Relaxed structures: Ti3Mo3Ge2Si

In Ti3Mo3Ge2Si, a fraction x of the Mo atoms was replaced by W. Every composition used one cell of 9 atoms with 3 of these sites, and the atoms and the lattice relaxed.

Ti3Mo3Ge2Si (P-62m), relaxed in r2SCAN-L (VASP):
{"group": "P-62m", "cell": {"a": 7.01, "c": 3.282}, "sites": [["Ge", "2d", "1/3", "2/3", 0.5], ["Mo", "3g", 0, 0.7397, 0.5], ["Si", "1a", 0, 0, 0], ["Ti", "3f", 0, 0.3819, 0]]}

Ti3Mo3Ge2Si (P-62m), relaxed in TPSS (VASP):
{"group": "P-62m", "cell": {"a": 7.001, "c": 3.252}, "sites": [["Ge", "2d", "1/3", "2/3", 0.5], ["Mo", "3g", 0, 0.7391, 0.5], ["Si", "1a", 0, 0, 0], ["Ti", "3f", 0, 0.382, 0]]}

Ti3Mo3Ge2Si (P-62m), relaxed in HISS (our DFT code):
{"group": "P-62m", "cell": {"a": 6.953, "c": 3.239}, "sites": [["Ge", "2d", "1/3", "2/3", 0.5], ["Mo", "3g", 0, 0.7387, 0.5], ["Si", "1a", 0, 0, 0], ["Ti", "3f", 0, 0.3781, 0]]}

Ti3Mo2WGe2Si (Amm2), relaxed in PBEsol (our DFT code):
{"group": "Amm2", "cell": {"a": 3.246, "b": 12.056, "c": 6.958}, "sites": [["Ge", "4e", 0.5, 0.167, 0.499], ["Mo", "4e", 0.5, 0.1306, 0.1298], ["Si", "2a", 0, 0, 0.0032], ["Ti", "2a", 0, 0, 0.3849], ["Ti", "4d", 0, 0.1908, 0.8073], ["W", "2b", 0.5, 0, 0.7396]]}

Ti3Mo2WGe2Si (Amm2), relaxed in LDA (VASP):
{"group": "Amm2", "cell": {"a": 3.226, "b": 11.978, "c": 6.915}, "sites": [["Ge", "4e", 0.5, 0.167, 0.499], ["Mo", "4e", 0.5, 0.131, 0.1302], ["Si", "2a", 0, 0, 0.0032], ["Ti", "2a", 0, 0, 0.3853], ["Ti", "4d", 0, 0.191, 0.8071], ["W", "2b", 0.5, 0, 0.7389]]}

Ti3Mo2WGe2Si (Amm2), relaxed in r2SCAN-L (VASP):
{"group": "Amm2", "cell": {"a": 3.281, "b": 12.145, "c": 7.008}, "sites": [["Ge", "4e", 0.5, 0.1669, 0.4994], ["Mo", "4e", 0.5, 0.1304, 0.1295], ["Si", "2a", 0, 0, 0.0028], ["Ti", "2a", 0, 0, 0.3836], ["Ti", "4d", 0, 0.1902, 0.8078], ["W", "2b", 0.5, 0, 0.7401]]}

Ti3Mo2WGe2Si (Amm2), relaxed in TPSS (VASP):
{"group": "Amm2", "cell": {"a": 3.25, "b": 12.127, "c": 6.998}, "sites": [["Ge", "4e", 0.5, 0.1668, 0.4995], ["Mo", "4e", 0.5, 0.1306, 0.1298], ["Si", "2a", 0, 0, 0.0024], ["Ti", "2a", 0, 0, 0.3835], ["Ti", "4d", 0, 0.1903, 0.8079], ["W", "2b", 0.5, 0, 0.7397]]}

Ti3Mo2WGe2Si (Amm2), relaxed in HSE06 (our DFT code):
{"group": "Amm2", "cell": {"a": 3.252, "b": 12.098, "c": 6.979}, "sites": [["Ge", "4e", 0.5, 0.1668, 0.4998], ["Mo", "4e", 0.5, 0.1306, 0.1297], ["Si", "2a", 0, 0, 0.0032], ["Ti", "2a", 0, 0, 0.3793], ["Ti", "4d", 0, 0.189, 0.8095], ["W", "2b", 0.5, 0, 0.7396]]}

Ti3Mo2WGe2Si (Amm2), relaxed in HISS (our DFT code):
{"group": "Amm2", "cell": {"a": 3.241, "b": 12.061, "c": 6.949}, "sites": [["Ge", "4e", 0.5, 0.1666, 0.5002], ["Mo", "4e", 0.5, 0.1307, 0.1296], ["Si", "2a", 0, 0, 0.0028], ["Ti", "2a", 0, 0, 0.3782], ["Ti", "4d", 0, 0.1892, 0.8102], ["W", "2b", 0.5, 0, 0.7389]]}

Ti3MoW2Ge2Si (Amm2), relaxed in PBEsol (our DFT code):
{"group": "Amm2", "cell": {"a": 3.245, "b": 12.057, "c": 6.964}, "sites": [["Ge", "4e", 0.5, 0.1663, 0.501], ["Mo", "2b", 0.5, 0, 0.739], ["Si", "2a", 0, 0, 0.9966], ["Ti", "2a", 0, 0, 0.3818], ["Ti", "4d", 0, 0.1928, 0.8095], ["W", "4e", 0.5, 0.13, 0.1308]]}

Ti3MoW2Ge2Si (Amm2), relaxed in LDA (VASP):
{"group": "Amm2", "cell": {"a": 3.227, "b": 11.982, "c": 6.919}, "sites": [["Ge", "4e", 0.5, 0.1663, 0.5011], ["Mo", "2b", 0.5, 0, 0.7382], ["Si", "2a", 0, 0, 0.9965], ["Ti", "2a", 0, 0, 0.3823], ["Ti", "4d", 0, 0.1931, 0.8093], ["W", "4e", 0.5, 0.1303, 0.1311]]}

Ti3MoW2Ge2Si (Amm2), relaxed in r2SCAN-L (VASP):
{"group": "Amm2", "cell": {"a": 3.28, "b": 12.141, "c": 7.012}, "sites": [["Ge", "4e", 0.5, 0.1664, 0.5007], ["Mo", "2b", 0.5, 0, 0.7396], ["Si", "2a", 0, 0, 0.9968], ["Ti", "2a", 0, 0, 0.3806], ["Ti", "4d", 0, 0.1922, 0.8103], ["W", "4e", 0.5, 0.1297, 0.1305]]}

Ti3MoW2Ge2Si (Amm2), relaxed in TPSS (VASP):
{"group": "Amm2", "cell": {"a": 3.249, "b": 12.118, "c": 7.0}, "sites": [["Ge", "4e", 0.5, 0.1665, 0.5005], ["Mo", "2b", 0.5, 0, 0.7392], ["Si", "2a", 0, 0, 0.9973], ["Ti", "2a", 0, 0, 0.3809], ["Ti", "4d", 0, 0.1921, 0.8101], ["W", "4e", 0.5, 0.1298, 0.1307]]}

Ti3MoW2Ge2Si (Amm2), relaxed in HSE06 (our DFT code):
{"group": "Amm2", "cell": {"a": 3.254, "b": 12.092, "c": 6.989}, "sites": [["Ge", "4e", 0.5, 0.1665, 0.5003], ["Mo", "2b", 0.5, 0, 0.7393], ["Si", "2a", 0, 0, 0.9966], ["Ti", "2a", 0, 0, 0.3788], ["Ti", "4d", 0, 0.1901, 0.8115], ["W", "4e", 0.5, 0.1299, 0.1308]]}

Ti3W3Ge2Si (P-62m), relaxed in r2SCAN (our DFT code):
{"group": "P-62m", "cell": {"a": 6.993, "c": 3.272}, "sites": [["Ge", "2d", "1/3", "2/3", 0.5], ["Si", "1a", 0, 0, 0], ["Ti", "3f", 0, 0.3824, 0], ["W", "3g", 0, 0.7403, 0.5]]}

Ti3W3Ge2Si (P-62m), relaxed in PBEsol (our DFT code):
{"group": "P-62m", "cell": {"a": 6.964, "c": 3.246}, "sites": [["Ge", "2d", "1/3", "2/3", 0.5], ["Si", "1a", 0, 0, 0], ["Ti", "3f", 0, 0.3839, 0], ["W", "3g", 0, 0.7396, 0.5]]}

Ti3W3Ge2Si (P-62m), relaxed in LDA (VASP):
{"group": "P-62m", "cell": {"a": 6.923, "c": 3.226}, "sites": [["Ge", "2d", "1/3", "2/3", 0.5], ["Si", "1a", 0, 0, 0], ["Ti", "3f", 0, 0.3844, 0], ["W", "3g", 0, 0.7388, 0.5]]}

Ti3W3Ge2Si (P-62m), relaxed in r2SCAN-L (VASP):
{"group": "P-62m", "cell": {"a": 7.011, "c": 3.279}, "sites": [["Ge", "2d", "1/3", "2/3", 0.5], ["Si", "1a", 0, 0, 0], ["Ti", "3f", 0, 0.3823, 0], ["W", "3g", 0, 0.7402, 0.5]]}

Ti3W3Ge2Si (P-62m), relaxed in TPSS (VASP):
{"group": "P-62m", "cell": {"a": 6.996, "c": 3.247}, "sites": [["Ge", "2d", "1/3", "2/3", 0.5], ["Si", "1a", 0, 0, 0], ["Ti", "3f", 0, 0.3823, 0], ["W", "3g", 0, 0.74, 0.5]]}

Ti3W3Ge2Si (P-62m), relaxed in HSE06 (our DFT code):
{"group": "P-62m", "cell": {"a": 6.988, "c": 3.256}, "sites": [["Ge", "2d", "1/3", "2/3", 0.5], ["Si", "1a", 0, 0, 0], ["Ti", "3f", 0, 0.3793, 0], ["W", "3g", 0, 0.7399, 0.5]]}

Ti3W3Ge2Si (P-62m), relaxed in HISS (our DFT code):
{"group": "P-62m", "cell": {"a": 6.959, "c": 3.247}, "sites": [["Ge", "2d", "1/3", "2/3", 0.5], ["Si", "1a", 0, 0, 0], ["Ti", "3f", 0, 0.3792, 0], ["W", "3g", 0, 0.7396, 0.5]]}
